Relaxed point defects in Rb2HfO3 (Cmcm)

Each is one defect in a periodic cell, named by the atoms that it adds and removes. Nearby atoms may have rearranged, and its site needn't be the most stable one. Unless it was free, the lattice is the bulk crystal's, which may come from another functional.

One interstitial He atom (HeHf2O6Rb4), relaxed in r2SCAN with the lattice free:
13
Lattice="0.0096 -0.0033 5.8115 5.4533 3.9037 0.0087 -5.3885 3.8103 -0.0017" pbc="T T T"
O 1.228 3.806 0.224
O -1.399 4.218 0.235
Rb 1.727 1.235 1.697
Hf 0.015 4.65 1.679
Rb 3.675 5.053 1.686
O 0.326 6.547 1.66
O 1.235 3.816 3.135
O -1.39 4.243 3.14
O -0.746 1.548 4.562
Rb 3.644 2.96 4.597
Hf -0.208 3.384 4.584
He -3.607 5.034 4.618
Rb 1.862 6.372 4.597
